Relaxed structures from a DFT study of these cases:
- a Si dangling bond (backed by three C) with P in place of the Si near the interface of SiO2 on the polar faces of 4H-SiC
- a Si dangling bond (backed by three C) near the interface of SiO2 on the polar faces of 4H-SiC

They can include metastable forms and reference structures, such as a clean host or a free molecule. Learned potentials proposed many of the starting structures, and made any amorphous part.

A periodic cell (C91H7O63PSi119, charge -2), relaxed in r2SCAN:
281
Lattice="11.0972 0 0 -0.4268 11.089 0 -0.8096 0.6209 25.9901" pbc="T T T"
C 4.06 4.643 0.49
C 4.934 1.642 0.634
C 3.171 7.639 0.621
C 7.961 1.056 0.735
C 0.976 5.309 0.727
C 6.161 6.87 0.692
C 8.277 9.038 0.694
C 10.852 0.119 0.754
C 1.892 2.393 0.751
C 10.014 3.064 0.772
C 7.032 3.901 0.769
C 9.183 6.074 0.806
C 0.185 8.297 0.797
C 5.305 9.825 0.778
C 2.317 10.573 0.751
Si 3.633 2.907 1.233
Si 2.764 5.863 1.171
Si 6.589 2.189 1.348
Si 5.733 5.135 1.297
Si 4.88 8.092 1.336
Si 1.895 8.831 1.338
Si 7.036 10.33 1.277
Si 1.458 0.676 1.381
Si 0.607 3.581 1.385
Si 8.737 4.326 1.381
Si -0.227 6.595 1.434
Si 7.855 7.33 1.35
Si 9.983 9.508 1.377
Si 4.034 11.055 1.357
Si 9.642 1.375 1.493
C 2.754 5.845 3.12
C 6.59 2.154 3.229
C 3.617 2.901 3.162
C 5.727 5.115 3.193
C 7.876 7.321 3.231
C 4.877 8.078 3.213
C 1.906 8.806 3.225
C 7.035 10.31 3.19
C 4.036 11.042 3.235
C 1.469 0.668 3.258
C 9.6 1.394 3.326
C 0.617 3.613 3.257
C 8.735 4.358 3.254
C -0.224 6.578 3.283
C 9.999 9.528 3.257
Si 5.308 3.387 3.834
Si 2.335 4.126 3.821
Si 4.448 6.344 3.816
Si 1.497 7.068 3.849
Si 6.588 8.572 3.833
Si 6.174 0.427 3.859
Si 3.182 1.178 3.854
Si 0.209 1.896 3.908
Si 8.295 2.629 3.889
Si 10.447 4.845 3.887
Si 7.436 5.594 3.852
Si 9.581 7.806 3.883
Si 3.608 9.309 3.862
Si 0.62 10.027 3.876
Si 8.722 10.757 3.894
C 5.308 3.367 5.742
C 2.34 4.11 5.733
C 7.439 5.584 5.744
C 4.449 6.329 5.726
C 1.489 7.061 5.744
C 6.588 8.55 5.737
C 6.166 0.405 5.753
C 3.181 1.156 5.76
C 0.197 1.885 5.79
C 8.294 2.622 5.769
C 10.438 4.838 5.767
C 9.581 7.795 5.768
C 3.604 9.288 5.756
C 0.618 10.016 5.773
C 8.721 10.744 5.778
Si 1.479 0.658 6.403
Si 9.575 1.386 6.387
Si 6.585 2.128 6.38
Si 3.609 2.88 6.385
Si 0.638 3.618 6.381
Si 8.724 4.351 6.372
Si 5.728 5.1 6.361
Si 2.757 5.832 6.38
Si -0.218 6.567 6.372
Si 7.861 7.316 6.365
Si 4.882 8.055 6.371
Si 1.906 8.786 6.386
Si 10.008 9.522 6.398
Si 7.011 10.268 6.396
Si 4.035 11.011 6.389
C 5.73 5.112 8.249
C 7.866 7.331 8.247
C 1.48 0.668 8.296
C 9.577 1.393 8.265
C 6.582 2.128 8.268
C 3.614 2.886 8.29
C 0.643 3.626 8.264
C 8.731 4.358 8.255
C 2.76 5.84 8.283
C -0.212 6.582 8.252
C 4.888 8.063 8.271
C 1.909 8.795 8.282
C 10.012 9.536 8.285
C 7.016 10.278 8.292
C 4.035 11.02 8.291
Si 6.996 3.86 8.849
Si 9.166 6.113 8.842
Si 7.874 0.919 8.921
Si 4.883 1.652 8.944
Si 1.911 2.4 8.927
Si 10.037 3.111 8.861
Si 4.037 4.611 8.922
Si 1.053 5.347 8.912
Si 6.167 6.833 8.896
Si 3.191 7.565 8.918
Si 0.2 8.304 8.906
Si 8.299 9.048 8.91
Si 5.31 9.785 8.924
Si 2.332 10.522 8.922
Si -0.663 11.266 8.913
C 10.05 3.107 10.726
C 6.995 3.862 10.707
C 9.173 6.127 10.697
C 7.882 0.933 10.839
C 1.913 2.416 10.836
C 4.041 4.619 10.829
C 1.055 5.35 10.827
C 6.175 6.839 10.8
C 3.198 7.576 10.827
C 0.201 8.306 10.797
C 8.301 9.057 10.806
C 5.313 9.792 10.833
C 2.33 10.527 10.816
C -0.664 11.279 10.806
C 4.885 1.656 10.872
Si 8.74 4.368 11.135
Si 1.476 0.679 11.417
Si 5.773 5.098 11.406
Si -0.244 6.576 11.418
Si 7.896 7.307 11.406
Si 1.898 8.794 11.429
Si 10.019 9.546 11.408
Si 7.025 10.287 11.448
Si 9.596 1.435 11.462
Si 6.605 2.179 11.463
Si 3.609 2.909 11.5
Si 0.603 3.625 11.466
Si 2.763 5.854 11.456
Si 4.905 8.065 11.47
Si 4.022 11.005 11.48
C 8.75 4.352 12.866
C 1.483 0.663 13.28
C 5.811 5.083 13.291
C -0.233 6.554 13.329
C 7.917 7.272 13.307
C 1.872 8.748 13.314
C 10.02 9.563 13.286
C 7.022 10.281 13.344
C 9.587 1.456 13.441
C 6.618 2.183 13.403
C 0.567 3.622 13.421
C 2.756 5.876 13.356
C 4.921 8.057 13.42
C 4.016 10.979 13.407
C 3.58 2.926 13.467
Si 7.636 5.447 13.838
Si 8.361 2.877 13.921
Si 10.216 4.802 13.898
Si 4.544 6.305 13.928
Si 9.614 7.821 13.865
Si 0.621 10.032 13.905
Si 8.731 10.785 13.942
Si 6.169 0.429 13.97
Si 3.163 1.15 13.966
Si 0.227 1.869 13.992
Si 5.341 3.417 13.969
Si 2.244 4.195 14.045
Si 6.668 8.526 13.975
Si 3.558 9.216 14.041
P 1.434 7.063 14.07
C 8.725 4.403 15.19
O 9.543 7.957 15.504
O 6.039 0.43 15.591
O 2.958 1.032 15.605
O 5.47 3.631 15.616
O 4.762 6.18 15.568
O 6.986 8.57 15.618
O 0.675 10.207 15.557
O 8.733 10.528 15.582
O 0.422 1.655 15.666
O 2.023 4.439 15.675
O 3.337 8.984 15.671
Si 8.485 9.015 16.14
Si 1.531 0.549 16.226
H 8.704 4.442 16.276
Si 5.163 4.931 16.529
Si 6.191 0.743 17.147
H 10.37 1.734 17.066
Si 2.376 5.153 17.087
O 2.372 6.768 17.054
Si 3.043 8.247 17.096
O 7.413 1.781 17.335
O 3.865 4.629 17.451
O 4.853 1.454 17.746
O 6.265 5.286 17.66
O 8.736 8.97 17.716
O 4.499 8.152 17.8
O 1.218 11.513 17.834
O 9.992 1.536 17.937
O 6.035 10.399 17.872
O 2.072 9.107 18.074
O 1.477 4.601 18.322
Si 8.586 2.152 18.381
O 8.704 3.774 18.529
Si 5.537 9.054 18.633
O 8.924 6.488 18.708
Si 8.364 7.996 18.943
Si 1.46 10.329 18.94
O 6.75 8.067 19.048
Si 4.531 2.217 19.141
O 2.971 2.614 19.273
Si 5.863 5.039 19.25
O 5.472 3.481 19.41
Si 8.68 5.08 19.489
Si 1.864 3.722 19.641
O 0.04 10.021 19.641
H 4.818 5.933 19.737
O 8.152 1.448 19.775
O 4.815 9.545 19.98
O 7.205 5.228 20.141
O 0.509 3.014 20.184
O 2.479 10.671 20.179
O 4.942 1.163 20.287
O 9.021 8.596 20.281
O 9.783 4.88 20.646
Si 4.036 10.764 20.676
Si 10.075 9.696 20.817
O 2.422 4.664 20.866
Si 8.657 1.172 21.28
Si -0.528 3.615 21.293
O 9.243 10.993 21.31
O 9.512 2.483 21.718
O 1.046 6.708 21.744
O -0.235 9.03 22.063
O 7.333 0.941 22.2
Si 1.649 5.26 22.173
O 4.515 10.67 22.219
O 0.407 4.227 22.486
Si 0.197 7.647 22.759
Si 5.611 11.532 23.071
O 9.968 6.806 23.197
O 2.534 5.519 23.496
O 5.204 1.582 23.814
O 1.154 7.931 24.033
O 8.849 4.469 24.081
O 4.108 3.712 24.203
O 9.756 2.039 24.306
O 5.074 6.007 24.293
O 3.938 8.203 24.262
O 6.672 8.262 24.265
O 2.381 10.132 24.318
O 8.702 10.391 24.317
O 6.159 10.663 24.298
O -0.003 11.251 24.323
O 2.614 1.598 24.351
Si 9.594 5.888 24.474
Si 3.679 5.186 24.61
Si 4.067 2.219 24.752
Si 5.32 7.526 24.823
Si 2.445 8.581 24.772
Si 7.315 9.682 24.839
Si 1.497 11.334 24.906
Si 9.631 11.636 24.89
Si 8.796 3.136 25.046
O 7.438 2.163 25.314
O -0.088 5.686 25.278
O 8.547 6.777 25.342
H 1 3.028 25.646
H 6.256 4.508 25.665
H -0.647 8.871 25.692
H 4.463 10.458 25.676

A periodic cell (C91H7O63PSi119), relaxed in r2SCAN:
281
Lattice="11.0972 0 0 -0.4268 11.089 0 -0.8096 0.6209 25.9901" pbc="T T T"
C 4.061 4.633 0.499
C 4.932 1.633 0.643
C 3.171 7.624 0.621
C 7.962 1.039 0.731
C 0.973 5.3 0.722
C 6.158 6.861 0.694
C 8.276 9.026 0.695
C 10.851 0.11 0.757
C 1.887 2.38 0.754
C 10.014 3.05 0.779
C 7.034 3.888 0.771
C 9.184 6.065 0.809
C 0.184 8.287 0.797
C 5.304 9.815 0.777
C 2.318 10.559 0.752
Si 3.627 2.897 1.229
Si 2.755 5.852 1.164
Si 6.597 2.173 1.342
Si 5.739 5.128 1.288
Si 7.854 7.32 1.345
Si 4.878 8.084 1.327
Si 1.897 8.817 1.336
Si 7.034 10.319 1.265
Si 1.46 0.66 1.373
Si 0.606 3.577 1.377
Si 8.739 4.316 1.384
Si -0.224 6.584 1.429
Si 9.984 9.498 1.37
Si 4.034 11.041 1.356
Si 9.634 1.363 1.489
C 2.753 5.842 3.121
C 6.596 2.15 3.231
C 3.622 2.897 3.158
C 5.73 5.11 3.19
C 7.878 7.318 3.229
C 4.88 8.07 3.212
C 1.907 8.804 3.226
C 7.036 10.31 3.187
C 4.037 11.034 3.236
C 1.47 0.667 3.254
C 9.604 1.387 3.325
C 0.621 3.607 3.257
C 8.738 4.355 3.258
C -0.219 6.57 3.283
C 10.002 9.52 3.253
Si 5.312 3.386 3.838
Si 2.343 4.124 3.817
Si 4.451 6.339 3.819
Si 1.499 7.071 3.846
Si 6.594 8.569 3.832
Si 6.173 0.428 3.857
Si 3.187 1.177 3.852
Si 0.212 1.894 3.916
Si 8.301 2.631 3.886
Si 10.447 4.842 3.887
Si 7.44 5.593 3.85
Si 9.584 7.803 3.884
Si 3.609 9.305 3.86
Si 0.621 10.025 3.875
Si 8.729 10.749 3.894
C 5.316 3.38 5.741
C 2.346 4.124 5.73
C 7.446 5.595 5.743
C 4.458 6.342 5.725
C 1.497 7.072 5.744
C 6.594 8.564 5.734
C 6.173 0.416 5.751
C 3.187 1.172 5.756
C 0.204 1.896 5.792
C 8.301 2.631 5.768
C 10.446 4.849 5.767
C 9.588 7.807 5.767
C 3.611 9.303 5.756
C 0.625 10.028 5.771
C 8.728 10.754 5.776
Si 1.485 0.667 6.402
Si 9.582 1.395 6.386
Si 6.589 2.138 6.377
Si 3.616 2.892 6.384
Si 0.643 3.628 6.38
Si 8.731 4.361 6.373
Si 5.734 5.11 6.36
Si 2.766 5.843 6.38
Si -0.213 6.578 6.37
Si 7.869 7.327 6.363
Si 4.889 8.066 6.369
Si 1.911 8.797 6.387
Si 10.014 9.531 6.398
Si 7.019 10.277 6.394
Si 4.04 11.025 6.389
C 5.732 5.113 8.246
C -0.207 6.583 8.247
C 7.868 7.334 8.241
C 1.483 0.67 8.293
C 9.581 1.393 8.26
C 6.586 2.13 8.262
C 3.618 2.887 8.285
C 0.648 3.629 8.26
C 8.736 4.36 8.252
C 2.764 5.843 8.279
C 4.892 8.065 8.266
C 1.911 8.798 8.279
C 10.016 9.536 8.284
C 7.019 10.281 8.288
C 4.039 11.022 8.287
Si 6.998 3.861 8.844
Si 9.169 6.117 8.835
Si 7.878 0.92 8.919
Si 4.887 1.654 8.941
Si 1.914 2.402 8.927
Si 10.043 3.109 8.855
Si 4.039 4.61 8.92
Si 1.057 5.348 8.912
Si 6.17 6.833 8.893
Si 3.194 7.567 8.916
Si 0.203 8.302 8.904
Si 8.302 9.048 8.908
Si 5.314 9.786 8.924
Si 2.336 10.523 8.919
Si -0.66 11.267 8.912
C 10.054 3.098 10.718
C 6.993 3.854 10.698
C 9.175 6.124 10.687
C 7.882 0.926 10.832
C 1.912 2.409 10.835
C 4.043 4.612 10.827
C 1.056 5.343 10.822
C 6.174 6.833 10.793
C 3.2 7.569 10.822
C 0.199 8.298 10.796
C 8.302 9.048 10.805
C 5.314 9.787 10.829
C 2.331 10.521 10.81
C -0.664 11.276 10.806
C 4.885 1.653 10.871
Si 8.741 4.361 11.117
Si 1.478 0.673 11.417
Si 5.774 5.097 11.399
Si -0.237 6.567 11.414
Si 7.893 7.301 11.4
Si 1.901 8.788 11.428
Si 10.02 9.544 11.408
Si 7.025 10.282 11.448
Si 9.591 1.428 11.46
Si 6.61 2.168 11.46
Si 3.605 2.905 11.503
Si 0.608 3.623 11.462
Si 2.763 5.849 11.456
Si 4.906 8.063 11.469
Si 4.024 11 11.482
C 8.753 4.354 12.843
C 1.483 0.668 13.275
C 5.814 5.087 13.282
C -0.229 6.554 13.327
C 7.921 7.272 13.3
C 1.876 8.755 13.307
C 10.023 9.561 13.281
C 7.025 10.283 13.338
C 9.588 1.455 13.44
C 6.622 2.185 13.396
C 0.569 3.624 13.416
C 2.761 5.879 13.352
C 4.925 8.06 13.415
C 4.017 10.982 13.403
C 3.584 2.929 13.465
Si 7.642 5.444 13.818
Si 8.363 2.886 13.897
Si 10.212 4.799 13.88
Si 4.55 6.309 13.934
Si 9.616 7.822 13.877
Si 0.624 10.036 13.907
Si 8.733 10.781 13.945
Si 6.17 0.43 13.972
Si 3.165 1.152 13.972
Si 0.23 1.871 14.002
Si 5.346 3.42 13.978
Si 2.245 4.2 14.049
Si 6.671 8.529 13.976
Si 3.561 9.219 14.046
P 1.445 7.074 14.061
C 8.725 4.409 15.17
O 9.544 7.958 15.507
O 6.047 0.437 15.586
O 2.958 1.035 15.604
O 5.488 3.639 15.613
O 4.785 6.184 15.564
O 6.99 8.568 15.61
O 0.675 10.214 15.551
O 8.734 10.527 15.578
O 0.428 1.661 15.664
O 1.993 4.46 15.665
O 3.337 8.981 15.666
Si 1.533 0.551 16.236
Si 8.485 9.017 16.151
H 8.702 4.446 16.256
Si 5.166 4.934 16.537
O 2.375 6.771 17.041
H 10.387 1.755 17.101
Si 2.367 5.157 17.089
Si 3.044 8.25 17.102
Si 6.2 0.742 17.151
O 7.428 1.777 17.324
O 3.855 4.619 17.427
O 4.863 1.453 17.747
O 6.262 5.291 17.665
O 8.737 8.971 17.721
O 1.643 0.426 17.837
O 4.5 8.155 17.797
O 6.044 10.392 17.86
O 9.997 1.53 17.957
O 2.068 9.112 18.068
O 1.475 4.602 18.323
Si 8.587 2.154 18.388
O 8.705 3.776 18.52
Si 5.542 9.053 18.634
O 8.928 6.487 18.704
Si 8.365 7.992 18.949
Si 1.458 10.329 18.946
O 6.751 8.062 19.045
Si 4.534 2.218 19.142
O 2.973 2.614 19.263
Si 5.867 5.041 19.26
O 5.472 3.483 19.406
Si 8.685 5.08 19.487
Si 1.865 3.718 19.641
O 0.038 10.019 19.643
H 4.818 5.934 19.741
O 8.142 1.453 19.779
O 4.822 9.551 19.978
O 7.212 5.227 20.144
O 0.513 3.008 20.187
O 2.479 10.668 20.181
O 4.939 1.166 20.293
O 9.019 8.593 20.287
O 9.787 4.876 20.644
Si 4.036 10.765 20.674
Si 10.072 9.695 20.817
O 2.424 4.66 20.868
Si 8.657 1.172 21.28
Si -0.527 3.61 21.29
O 9.241 10.992 21.316
O 9.513 2.481 21.726
O 1.05 6.707 21.749
O -0.239 9.031 22.071
O 7.339 0.938 22.212
Si 1.647 5.254 22.169
O 4.511 10.668 22.222
O 0.403 4.226 22.49
Si 0.192 7.644 22.753
Si 5.614 11.521 23.066
O 9.965 6.8 23.2
O 2.531 5.513 23.501
O 5.215 1.566 23.836
O 1.141 7.923 24.042
O 8.834 4.462 24.096
O 4.107 3.701 24.22
O 9.769 2.034 24.313
O 5.08 5.989 24.306
O 3.937 8.182 24.264
O 6.68 8.243 24.275
O 2.391 10.119 24.331
O 8.707 10.378 24.328
O 6.157 10.647 24.301
O -0.001 11.234 24.329
O 2.616 1.587 24.365
Si 9.593 5.879 24.468
Si 3.677 5.177 24.601
Si 4.071 2.206 24.75
Si 5.322 7.512 24.816
Si 2.442 8.563 24.761
Si 7.315 9.67 24.831
Si 1.499 11.319 24.9
Si 9.633 11.626 24.882
Si 8.8 3.123 25.041
O 7.448 2.14 25.321
O -0.09 5.665 25.281
O 8.552 6.765 25.351
H 0.996 3.013 25.649
H 6.256 4.496 25.667
H -0.645 8.861 25.691
H 4.463 10.447 25.675

A periodic cell (C91H7O63PSi119, charge +1, net moment 1 μB), relaxed in r2SCAN:
281
Lattice="11.0972 0 0 -0.4268 11.089 0 -0.8096 0.6209 25.9901" pbc="T T T"
C 4.063 4.633 0.5
C 4.933 1.632 0.645
C 3.173 7.623 0.622
C 7.963 1.038 0.732
C 0.974 5.299 0.722
C 6.16 6.86 0.695
C 8.278 9.025 0.696
C 10.853 0.109 0.757
C 1.888 2.379 0.756
C 10.015 3.048 0.78
C 7.035 3.887 0.773
C 9.186 6.064 0.811
C 0.186 8.286 0.798
C 5.306 9.814 0.78
C 2.32 10.557 0.754
Si 3.628 2.896 1.227
Si 2.757 5.851 1.162
Si 6.598 2.172 1.341
Si 5.74 5.127 1.286
Si 7.856 7.318 1.344
Si 4.88 8.082 1.325
Si 1.899 8.816 1.335
Si 7.036 10.319 1.263
Si 1.461 0.658 1.371
Si 0.608 3.576 1.376
Si 8.74 4.314 1.383
Si -0.222 6.583 1.428
Si 9.985 9.497 1.368
Si 4.035 11.04 1.355
Si 9.636 1.362 1.488
C 2.755 5.841 3.123
C 6.599 2.149 3.233
C 3.624 2.896 3.16
C 5.733 5.109 3.192
C 7.88 7.317 3.231
C 4.883 8.07 3.214
C 1.909 8.803 3.229
C 7.038 10.309 3.189
C 4.039 11.034 3.239
C 1.472 0.666 3.256
C 9.606 1.386 3.327
C 0.623 3.607 3.259
C 8.74 4.354 3.26
C -0.217 6.569 3.286
C 10.004 9.519 3.255
Si 3.189 1.177 3.849
Si 5.314 3.385 3.836
Si 2.345 4.123 3.813
Si 7.443 5.592 3.848
Si 4.454 6.338 3.816
Si 1.502 7.07 3.843
Si 6.597 8.569 3.83
Si 6.175 0.427 3.855
Si 0.214 1.893 3.913
Si 8.303 2.631 3.884
Si 10.449 4.841 3.885
Si 9.586 7.802 3.881
Si 3.611 9.305 3.858
Si 0.623 10.024 3.872
Si 8.731 10.749 3.891
C 5.319 3.38 5.744
C 2.349 4.124 5.733
C 7.449 5.595 5.747
C 4.461 6.341 5.728
C 1.5 7.072 5.747
C 6.597 8.564 5.737
C 6.176 0.416 5.755
C 3.19 1.171 5.759
C 0.207 1.895 5.794
C 8.303 2.631 5.771
C 10.449 4.848 5.77
C 9.591 7.806 5.77
C 3.614 9.302 5.759
C 0.628 10.028 5.773
C 8.731 10.754 5.778
Si 1.488 0.667 6.398
Si 9.585 1.394 6.383
Si 6.592 2.138 6.375
Si 3.619 2.892 6.381
Si 0.646 3.626 6.375
Si 8.734 4.361 6.37
Si 5.737 5.11 6.357
Si 2.77 5.842 6.374
Si -0.21 6.577 6.364
Si 7.872 7.326 6.36
Si 4.893 8.066 6.365
Si 1.914 8.797 6.381
Si 10.017 9.531 6.393
Si 7.022 10.277 6.391
Si 4.043 11.026 6.385
C 7.873 7.333 8.246
C 1.487 0.67 8.297
C 9.584 1.393 8.262
C 6.589 2.13 8.266
C 3.621 2.887 8.289
C 0.651 3.627 8.263
C 8.739 4.36 8.258
C 5.736 5.113 8.251
C 2.768 5.842 8.283
C -0.204 6.583 8.251
C 4.897 8.065 8.269
C 1.915 8.797 8.282
C 10.019 9.537 8.286
C 7.023 10.281 8.291
C 4.042 11.022 8.292
Si 7.002 3.86 8.844
Si 9.173 6.116 8.832
Si 7.881 0.92 8.917
Si 4.891 1.654 8.939
Si 1.918 2.401 8.923
Si 10.045 3.107 8.852
Si 4.044 4.609 8.913
Si 1.06 5.345 8.901
Si 6.175 6.833 8.891
Si 3.2 7.568 8.905
Si 0.205 8.303 8.894
Si 8.304 9.048 8.905
Si 5.318 9.787 8.92
Si 2.339 10.523 8.913
Si -0.657 11.268 8.909
C 10.057 3.097 10.721
C 6.997 3.855 10.704
C 9.179 6.123 10.696
C 7.884 0.927 10.836
C 1.916 2.408 10.838
C 4.05 4.611 10.836
C 1.061 5.341 10.826
C 6.18 6.834 10.798
C 3.206 7.569 10.825
C 0.202 8.298 10.801
C 8.305 9.049 10.809
C 5.319 9.789 10.832
C 2.335 10.521 10.818
C -0.661 11.275 10.808
C 4.887 1.655 10.877
Si 8.745 4.356 11.12
Si 1.477 0.674 11.416
Si 5.784 5.098 11.401
Si 2.773 5.846 11.421
Si -0.234 6.567 11.383
Si 7.897 7.306 11.402
Si 1.906 8.792 11.396
Si 10.018 9.549 11.406
Si 7.029 10.285 11.449
Si 9.592 1.426 11.46
Si 6.613 2.17 11.463
Si 3.608 2.901 11.506
Si 0.609 3.614 11.458
Si 4.919 8.068 11.465
Si 4.032 11.002 11.482
C 8.761 4.356 12.85
C 1.488 0.663 13.276
C 5.82 5.089 13.287
C 7.935 7.271 13.305
C 1.882 8.747 13.322
C 10.025 9.562 13.282
C 7.029 10.285 13.342
C 9.589 1.454 13.444
C 6.623 2.189 13.405
C 0.571 3.615 13.414
C 2.766 5.879 13.366
C -0.21 6.553 13.361
C 4.936 8.066 13.414
C 4.019 10.984 13.405
C 3.585 2.932 13.474
Si 7.651 5.445 13.827
P 1.471 7.064 13.84
Si 8.364 2.882 13.904
Si 10.215 4.771 13.896
Si 4.585 6.323 13.943
Si 9.614 7.84 13.892
Si 0.61 10.049 13.915
Si 6.174 0.434 13.98
Si 3.166 1.15 13.982
Si 0.229 1.862 14.008
Si 5.348 3.424 13.993
Si 6.685 8.535 13.982
Si 8.731 10.785 13.954
Si 2.237 4.175 14.059
Si 3.592 9.23 14.056
C 8.732 4.405 15.181
O 9.557 7.965 15.518
O 6.04 0.434 15.589
O 2.956 1.031 15.61
O 5.476 3.656 15.624
O 4.802 6.204 15.564
O 7 8.564 15.613
O 0.68 10.209 15.553
O 8.74 10.525 15.584
O 0.431 1.656 15.665
O 1.962 4.473 15.658
O 3.33 8.999 15.662
Si 1.533 0.549 16.25
Si 8.487 9.02 16.17
H 8.713 4.442 16.267
Si 5.166 4.954 16.55
O 2.319 6.802 16.902
H 10.38 1.772 17.115
Si 2.343 5.185 17.077
Si 3.028 8.262 17.098
Si 6.191 0.734 17.16
O 7.423 1.764 17.327
O 3.834 4.676 17.417
O 4.852 1.449 17.742
O 6.256 5.301 17.679
O 8.729 8.967 17.736
O 4.475 8.132 17.798
O 6.02 10.372 17.848
O 1.21 11.505 17.845
O 9.988 1.526 17.962
O 2.047 9.102 18.069
O 1.465 4.654 18.324
Si 8.577 2.15 18.398
O 8.693 3.774 18.519
Si 5.519 9.04 18.636
O 8.91 6.483 18.707
Si 8.348 7.985 18.965
O 6.732 8.053 19.041
Si 1.439 10.318 18.961
Si 4.515 2.219 19.136
O 2.957 2.638 19.222
Si 5.86 5.039 19.277
O 5.458 3.482 19.39
Si 8.677 5.075 19.494
Si 1.858 3.741 19.633
O 0.015 10.003 19.639
O 8.13 1.448 19.784
H 4.81 5.93 19.757
O 4.793 9.549 19.969
O 0.507 3.026 20.167
O 7.205 5.218 20.157
O 2.458 10.657 20.191
O 4.904 1.168 20.29
O 8.996 8.588 20.301
O 9.783 4.878 20.645
Si 4.018 10.763 20.68
Si 10.057 9.688 20.827
O 2.427 4.667 20.862
Si 8.652 1.171 21.285
Si -0.527 3.612 21.288
O 9.233 10.99 21.317
O 9.516 2.48 21.718
O 1.049 6.708 21.748
O -0.244 9.027 22.072
O 7.334 0.941 22.215
Si 1.649 5.257 22.169
O 4.511 10.666 22.219
O 0.409 4.222 22.484
Si 0.191 7.642 22.756
Si 5.612 11.519 23.07
O 9.966 6.796 23.201
O 2.533 5.513 23.5
O 5.212 1.563 23.837
O 1.143 7.923 24.043
O 8.834 4.46 24.097
O 4.108 3.699 24.22
O 9.768 2.031 24.311
O 5.083 5.987 24.308
O 3.939 8.18 24.265
O 6.683 8.24 24.276
O 2.394 10.119 24.331
O 8.707 10.376 24.328
O 6.155 10.643 24.302
O 0 11.23 24.33
O 2.614 1.587 24.367
Si 9.593 5.877 24.469
Si 3.68 5.177 24.6
Si 4.069 2.205 24.75
Si 5.324 7.511 24.815
Si 2.445 8.562 24.76
Si 7.317 9.667 24.831
Si 1.499 11.318 24.899
Si 9.633 11.625 24.881
Si 8.8 3.121 25.04
O 7.448 2.138 25.323
O -0.089 5.663 25.283
O 8.554 6.765 25.354
H 0.997 3.012 25.65
H 6.258 4.495 25.668
H -0.643 8.859 25.693
H 4.464 10.446 25.677
